Relaxed structures from a DFT study of Si3H8 adsorbed on bare Cu(111)

They can include metastable forms and reference structures, such as a clean host or a free molecule. Learned potentials proposed many of the starting structures, and made any amorphous part.

A slab (64 Cu, 8 H and 3 Si atoms), relaxed in r2SCAN+rVV10 with the first 32 atoms held:
75
Lattice="10.07 0 0 -5.035 8.7209 0 0 0 27" pbc="T T F"
Cu 0 1.454 5
Cu 2.518 1.454 5
Cu 5.035 1.454 5
Cu 7.553 1.454 5
Cu -1.259 3.634 5
Cu 1.259 3.634 5
Cu 3.776 3.634 5
Cu 6.294 3.634 5
Cu -2.518 5.814 5
Cu 0 5.814 5
Cu 2.518 5.814 5
Cu 5.035 5.814 5
Cu -3.776 7.994 5
Cu -1.259 7.994 5
Cu 1.259 7.994 5
Cu 3.776 7.994 5
Cu 1.259 0.727 7.056
Cu 3.776 0.727 7.056
Cu 6.294 0.727 7.056
Cu 8.811 0.727 7.056
Cu 0 2.907 7.056
Cu 2.518 2.907 7.056
Cu 5.035 2.907 7.056
Cu 7.553 2.907 7.056
Cu -1.259 5.087 7.056
Cu 1.259 5.087 7.056
Cu 3.776 5.087 7.056
Cu 6.294 5.087 7.056
Cu -2.518 7.267 7.056
Cu 0 7.267 7.056
Cu 2.518 7.267 7.056
Cu 5.035 7.267 7.056
Cu 2.498 0.03 9.127
Cu 4.984 0.017 9.135
Cu 7.516 0.036 9.109
Cu 10.043 0.018 9.088
Cu 1.241 2.2 9.094
Cu 3.756 2.183 9.144
Cu 6.256 2.178 9.12
Cu 8.768 2.2 9.077
Cu -0.036 4.386 9.072
Cu 2.49 4.377 9.091
Cu 5.008 4.372 9.091
Cu 7.517 4.383 9.101
Cu -1.308 6.565 9.128
Cu 1.222 6.568 9.088
Cu 3.741 6.561 9.083
Cu 6.28 6.551 9.115
Cu -0.043 1.48 11.088
Cu -1.271 3.671 11.079
Cu 1.202 3.703 11.107
Cu 3.725 3.701 11.123
Cu 6.228 3.668 11.101
Cu -0.012 5.838 11.111
Cu 2.475 5.849 11.132
Cu 4.958 5.84 11.11
Cu -3.853 8.01 11.109
Cu 1.24 7.998 11.116
Cu 3.742 8 11.111
Cu 7.569 1.492 11.184
Cu 2.41 1.552 11.197
Cu -2.587 5.788 11.21
Cu -1.317 7.962 11.243
Cu 5.03 1.494 11.26
H 7.938 1.716 12.798
H -2.692 5.436 12.825
H 2.292 1.51 12.901
Si 3.71 0.762 12.967
Si 6.351 1.703 13.183
Si -2.045 6.89 13.215
H 6.274 2.944 14.003
H 6.4 0.557 14.136
H -0.953 6.434 14.118
H -3.149 7.387 14.089
H 3.854 0.782 14.45

A slab (64 Cu, 8 H and 3 Si atoms), relaxed in r2SCAN+rVV10 with the first 32 atoms held:
75
Lattice="10.07 0 0 -5.035 8.7209 0 0 0 27" pbc="T T F"
Cu 0 1.454 5
Cu 2.518 1.454 5
Cu 5.035 1.454 5
Cu 7.553 1.454 5
Cu -1.259 3.634 5
Cu 1.259 3.634 5
Cu 3.776 3.634 5
Cu 6.294 3.634 5
Cu -2.518 5.814 5
Cu 0 5.814 5
Cu 2.518 5.814 5
Cu 5.035 5.814 5
Cu -3.776 7.994 5
Cu -1.259 7.994 5
Cu 1.259 7.994 5
Cu 3.776 7.994 5
Cu 1.259 0.727 7.056
Cu 3.776 0.727 7.056
Cu 6.294 0.727 7.056
Cu 8.811 0.727 7.056
Cu 0 2.907 7.056
Cu 2.518 2.907 7.056
Cu 5.035 2.907 7.056
Cu 7.553 2.907 7.056
Cu -1.259 5.087 7.056
Cu 1.259 5.087 7.056
Cu 3.776 5.087 7.056
Cu 6.294 5.087 7.056
Cu -2.518 7.267 7.056
Cu 0 7.267 7.056
Cu 2.518 7.267 7.056
Cu 5.035 7.267 7.056
Cu 2.493 0.005 9.09
Cu 5.003 0.008 9.128
Cu 7.504 0.015 9.114
Cu 10.038 0.017 9.091
Cu 1.236 2.184 9.096
Cu 3.743 2.202 9.077
Cu 6.246 2.198 9.106
Cu 8.773 2.199 9.084
Cu -0.038 4.383 9.093
Cu 2.484 4.378 9.094
Cu 5.005 4.38 9.099
Cu 7.524 4.397 9.102
Cu -1.281 6.571 9.119
Cu 1.214 6.566 9.142
Cu 3.744 6.563 9.091
Cu 6.27 6.558 9.099
Cu -0.053 1.479 11.118
Cu 4.983 1.517 11.141
Cu 7.503 1.492 11.117
Cu -1.322 3.629 11.107
Cu 1.235 3.628 11.104
Cu 3.741 3.679 11.122
Cu 6.249 3.675 11.125
Cu 2.507 5.827 11.116
Cu 4.993 5.841 11.133
Cu -3.86 8.026 11.127
Cu 3.74 8.019 11.125
Cu 2.462 1.486 11.151
Cu -0.012 5.768 11.173
Cu -2.579 5.867 11.161
Cu -1.343 8.025 11.219
Cu 1.246 8.028 11.22
H 3.727 0.822 12.067
H -0.052 5.441 12.894
H 1.409 8.244 13.045
Si -1.208 6.523 13.082
H 7.241 4.027 14.148
Si 0.303 8.008 14.089
H 4.811 0.624 14.456
H 6.086 6.12 14.548
Si -2.663 5.442 14.574
H 1.011 7.409 15.257
H -2.134 5.474 15.966

A slab (64 Cu, 8 H and 3 Si atoms), relaxed in rev-vdW-DF2 with the first 32 atoms held:
75
Lattice="10.204 0 0 -5.102 8.8369 0 0 0 27.3591" pbc="T T F"
Cu 0 1.473 5.066
Cu 2.551 1.473 5.066
Cu 5.102 1.473 5.066
Cu 7.653 1.473 5.066
Cu -1.276 3.682 5.066
Cu 1.276 3.682 5.066
Cu 3.826 3.682 5.066
Cu 6.378 3.682 5.066
Cu -2.551 5.891 5.066
Cu 0 5.891 5.066
Cu 2.551 5.891 5.066
Cu 5.102 5.891 5.066
Cu -3.826 8.1 5.066
Cu -1.276 8.1 5.066
Cu 1.276 8.1 5.066
Cu 3.826 8.1 5.066
Cu 1.276 0.737 7.15
Cu 3.826 0.737 7.15
Cu 6.378 0.737 7.15
Cu 8.928 0.737 7.15
Cu 0 2.946 7.15
Cu 2.551 2.946 7.15
Cu 5.102 2.946 7.15
Cu 7.653 2.946 7.15
Cu -1.276 5.155 7.15
Cu 1.276 5.155 7.15
Cu 3.826 5.155 7.15
Cu 6.378 5.155 7.15
Cu -2.551 7.364 7.15
Cu 0 7.364 7.15
Cu 2.552 7.364 7.15
Cu 5.102 7.364 7.15
Cu 2.534 0.029 9.247
Cu 7.618 0.037 9.227
Cu 10.177 0.018 9.203
Cu 1.259 2.231 9.21
Cu 6.338 2.205 9.239
Cu 8.885 2.23 9.195
Cu -0.034 4.444 9.187
Cu 2.525 4.436 9.209
Cu 5.075 4.429 9.207
Cu 7.619 4.443 9.22
Cu 3.792 6.648 9.2
Cu 6.365 6.636 9.233
Cu -1.323 6.654 9.248
Cu 1.241 6.655 9.204
Cu 5.05 0.018 9.26
Cu 3.81 2.21 9.267
Cu -0.041 1.501 11.231
Cu -1.286 3.721 11.222
Cu 6.313 3.719 11.239
Cu -3.905 8.117 11.248
Cu 7.672 1.512 11.326
Cu 2.439 1.577 11.333
Cu 3.778 3.75 11.27
Cu 1.221 3.753 11.256
Cu -0.006 5.914 11.252
Cu 2.512 5.926 11.282
Cu 5.027 5.918 11.256
Cu 1.261 8.102 11.259
Cu 3.794 8.106 11.259
Cu 5.104 1.517 11.418
Cu -2.62 5.867 11.357
Cu -1.332 8.06 11.391
H 8.023 1.75 12.986
H -2.711 5.547 13.016
Si 3.755 0.764 13.121
H 2.331 1.496 13.076
Si 6.445 1.73 13.357
Si -2.067 6.992 13.396
H 6.343 2.975 14.184
H 6.466 0.567 14.303
H -0.952 6.553 14.294
H -3.169 7.507 14.276
H 3.94 0.782 14.611

A slab (64 Cu, 8 H and 3 Si atoms), relaxed in vdW-DF2 with the first 32 atoms held:
75
Lattice="10.6168 0 0 -5.3084 9.1944 0 0 0 28.4661" pbc="T T F"
Cu 0 1.533 5.271
Cu 2.655 1.533 5.271
Cu 5.308 1.533 5.271
Cu 7.963 1.533 5.271
Cu -1.327 3.831 5.271
Cu 1.327 3.831 5.271
Cu 3.981 3.831 5.271
Cu 6.636 3.831 5.271
Cu -2.655 6.13 5.271
Cu 0 6.13 5.271
Cu 2.655 6.13 5.271
Cu 5.308 6.13 5.271
Cu -3.981 8.428 5.271
Cu -1.327 8.428 5.271
Cu 1.327 8.428 5.271
Cu 3.981 8.428 5.271
Cu 1.327 0.766 7.439
Cu 3.981 0.766 7.439
Cu 6.636 0.766 7.439
Cu 9.289 0.766 7.439
Cu 0 3.065 7.439
Cu 2.655 3.065 7.439
Cu 5.308 3.065 7.439
Cu 7.963 3.065 7.439
Cu -1.327 5.363 7.439
Cu 1.327 5.363 7.439
Cu 3.981 5.363 7.439
Cu 6.636 5.363 7.439
Cu -2.655 7.662 7.439
Cu 0 7.662 7.439
Cu 2.655 7.662 7.439
Cu 5.308 7.662 7.439
Cu 2.635 0.012 9.588
Cu 5.282 0.008 9.579
Cu 7.94 0.05 9.613
Cu 10.588 0.01 9.576
Cu 1.327 2.305 9.601
Cu 3.958 2.309 9.591
Cu 6.591 2.299 9.615
Cu 9.263 2.319 9.573
Cu -0.058 4.597 9.611
Cu 2.627 4.615 9.576
Cu 5.313 4.6 9.609
Cu 7.942 4.608 9.575
Cu -1.349 6.948 9.62
Cu 1.301 6.903 9.572
Cu 3.952 6.906 9.582
Cu 6.611 6.905 9.579
Cu -0.012 1.535 11.702
Cu 1.298 3.848 11.725
Cu 3.952 3.863 11.712
Cu -0.024 6.145 11.719
Cu 2.627 6.141 11.743
Cu 5.277 6.143 11.738
Cu -2.686 6.166 11.697
Cu -4.037 8.428 11.707
Cu 1.327 8.427 11.7
Cu 3.954 8.441 11.736
Cu 2.623 1.549 11.801
Cu 5.257 1.53 11.762
Cu 7.942 1.569 11.803
Cu -1.376 3.835 11.812
Cu 6.621 3.842 11.805
Cu -1.358 8.478 11.837
Si 3.962 0.487 13.99
Si 7.996 3.096 13.97
H 2.781 1.269 14.467
H 5.147 1.254 14.479
H 7.988 1.718 14.536
H 6.779 3.771 14.503
H -1.456 3.796 14.58
H -0.169 6.837 14.904
H -2.577 6.858 14.907
Si -1.365 7.651 15.238
H -1.36 7.935 16.697

The free adsorbate (8 H and 3 Si atoms), relaxed in rev-vdW-DF2:
11
pbc="F F F"
Si -0.471 -0.717 0.475
H -1.595 -0.539 1.446
H -0.192 -2.182 0.357
Si 1.437 0.386 1.269
H 1.159 1.847 1.401
H 1.86 -0.14 2.601
H 2.564 0.205 0.306
Si -1.094 0.137 -1.616
H -2.308 -0.549 -2.148
H 0.023 -0.046 -2.59
H -1.384 1.598 -1.5

The free adsorbate (8 H and 3 Si atoms), relaxed in vdW-DF2:
11
pbc="F F F"
Si -0.471 -0.719 0.475
H -1.589 -0.545 1.44
H -0.195 -2.175 0.359
Si 1.452 0.389 1.285
H 1.176 1.84 1.416
H 1.869 -0.135 2.607
H 2.573 0.212 0.33
Si -1.107 0.137 -1.633
H -2.315 -0.544 -2.157
H -0.001 -0.047 -2.604
H -1.392 1.588 -1.52
